Relaxed structures: Fm-3m Ag(100) on I4/mcm Ba3TiS5(001)

8 cells of Ag(100) on 1 of Ba3TiS5(001), with [010] along [100]; the film is strained by +3.2% and +3.2% in the plane and −4.4% along its normal. The learned potential PET-MAD placed the film on the substrate, for up to three pairs of terminations. DFT then relaxed up to 6 Å on each side of the interface, with the rest of the substrate held and the rest of the film rigid, and the same atoms of each slab alone.

The interface (Ag48Ba18S30Ti6), relaxed in r2SCAN+rVV10:
102
Lattice="8.4275 0 0 0 8.4275 0 0 0 48" pbc="T T F"
S 3.976 4.101 7.269
Ba 3.47 6.873 7.545
Ba 1.348 3.05 7.657
S 2.66 0.915 9.409
S 1.265 5.568 9.45
S 7.304 2.8 9.596
S 5.559 7.115 9.66
Ti 0.041 4.239 10.837
Ti 4.16 8.4 10.843
Ba 4.325 4.189 10.86
Ba 8.389 0.002 11.149
S 5.363 1.309 12.202
S 1.359 3.022 12.203
S 7.19 5.414 12.272
S 2.994 7.146 12.283
S 0 0 14.337
Ba 2.854 1.36 14.337
Ba 7.067 2.854 14.337
S 4.214 4.214 14.337
Ba 1.36 5.574 14.337
Ba 5.574 7.067 14.337
S 5.47 1.257 16.445
S 1.257 2.957 16.445
S 7.171 5.47 16.445
S 2.957 7.171 16.445
Ba 0 0 17.804
Ti 4.214 0 17.804
Ti 0 4.214 17.804
Ba 4.214 4.214 17.804
S 2.957 1.257 19.163
S 7.171 2.957 19.163
S 1.257 5.47 19.163
S 5.47 7.171 19.163
S 0 0 21.271
Ba 5.574 1.36 21.271
Ba 1.36 2.854 21.271
S 4.214 4.214 21.271
Ba 7.067 5.574 21.271
Ba 2.854 7.067 21.271
S 2.952 1.241 23.338
S 7.239 2.979 23.382
S 1.289 5.449 23.354
S 5.394 7.159 23.391
Ba 4.272 4.179 24.497
Ba 8.382 8.402 24.481
Ti 4.157 0.013 24.794
Ti 0.066 4.23 24.806
S 5.447 1.381 25.982
S 7.268 5.621 26.029
S 1.478 3.075 26.171
S 2.711 7.36 26.187
Ba 3.254 1.365 28.149
Ba 1.138 5.503 28.167
S 3.659 4.131 29.517
Ag 5.954 4.052 30.939
Ag 3.783 6.303 30.919
Ag 8.008 1.905 30.988
Ag 1.639 8.263 31.015
Ag 5.903 8.302 31.031
Ag 1.604 3.946 31.107
Ag 7.981 6.195 31.098
Ag 3.829 1.929 31.23
Ag 7.962 4.038 32.925
Ag 1.696 6.155 32.934
Ag 5.865 6.155 32.933
Ag 3.784 8.221 32.95
Ag 1.634 1.896 32.999
Ag 5.958 1.955 32.972
Ag 3.806 4.106 33.033
Ag 7.99 8.274 32.983
Ag 3.792 1.937 34.86
Ag 7.998 1.962 34.912
Ag 1.667 4.054 34.87
Ag 5.904 4.058 34.894
Ag 7.998 6.134 34.865
Ag 3.782 6.167 34.904
Ag 1.695 8.243 34.894
Ag 5.876 8.259 34.885
Ag 1.68 1.943 36.831
Ag 5.894 1.943 36.831
Ag 3.787 4.05 36.831
Ag 8.001 4.05 36.831
Ag 1.68 6.156 36.831
Ag 5.894 6.156 36.831
Ag 3.787 8.263 36.831
Ag 8.001 8.263 36.831
Ag 3.784 1.942 38.79
Ag 7.997 1.942 38.79
Ag 1.677 4.049 38.79
Ag 5.891 4.049 38.79
Ag 3.784 6.155 38.79
Ag 7.997 6.155 38.79
Ag 1.677 8.262 38.79
Ag 5.891 8.262 38.79
Ag 1.675 1.943 40.697
Ag 5.889 1.943 40.697
Ag 3.782 4.05 40.697
Ag 7.996 4.05 40.697
Ag 1.675 6.157 40.697
Ag 5.889 6.157 40.697
Ag 3.782 8.264 40.697
Ag 7.996 8.264 40.697

The strained slab of Fm-3m Ag(100) alone (Ag48), relaxed in r2SCAN+rVV10:
48
Lattice="8.4275 0 0 0 8.4275 0 0 0 23.04" pbc="T T F"
Ag 3.791 1.942 6.691
Ag 8.005 1.942 6.691
Ag 1.684 4.049 6.691
Ag 5.898 4.049 6.691
Ag 3.791 6.156 6.691
Ag 8.005 6.156 6.691
Ag 1.684 8.263 6.691
Ag 5.898 8.263 6.691
Ag 1.685 1.942 8.603
Ag 5.898 1.942 8.603
Ag 3.791 4.049 8.603
Ag 8.005 4.049 8.603
Ag 1.685 6.155 8.603
Ag 5.898 6.155 8.603
Ag 3.791 8.262 8.603
Ag 8.005 8.262 8.603
Ag 3.792 1.941 10.526
Ag 8.006 1.941 10.526
Ag 1.685 4.048 10.526
Ag 5.899 4.048 10.526
Ag 3.792 6.155 10.526
Ag 8.006 6.155 10.526
Ag 1.685 8.262 10.526
Ag 5.899 8.262 10.526
Ag 1.686 1.941 12.491
Ag 5.9 1.941 12.491
Ag 3.793 4.048 12.491
Ag 8.007 4.048 12.491
Ag 1.686 6.155 12.491
Ag 5.9 6.155 12.491
Ag 3.793 8.262 12.491
Ag 8.007 8.262 12.491
Ag 3.79 1.94 14.45
Ag 8.003 1.94 14.45
Ag 1.683 4.047 14.45
Ag 5.896 4.047 14.45
Ag 3.79 6.154 14.45
Ag 8.003 6.154 14.45
Ag 1.683 8.261 14.45
Ag 5.896 8.261 14.45
Ag 1.681 1.942 16.357
Ag 5.895 1.942 16.357
Ag 3.788 4.049 16.357
Ag 8.002 4.049 16.357
Ag 1.681 6.156 16.357
Ag 5.895 6.156 16.357
Ag 3.788 8.262 16.357
Ag 8.002 8.262 16.357
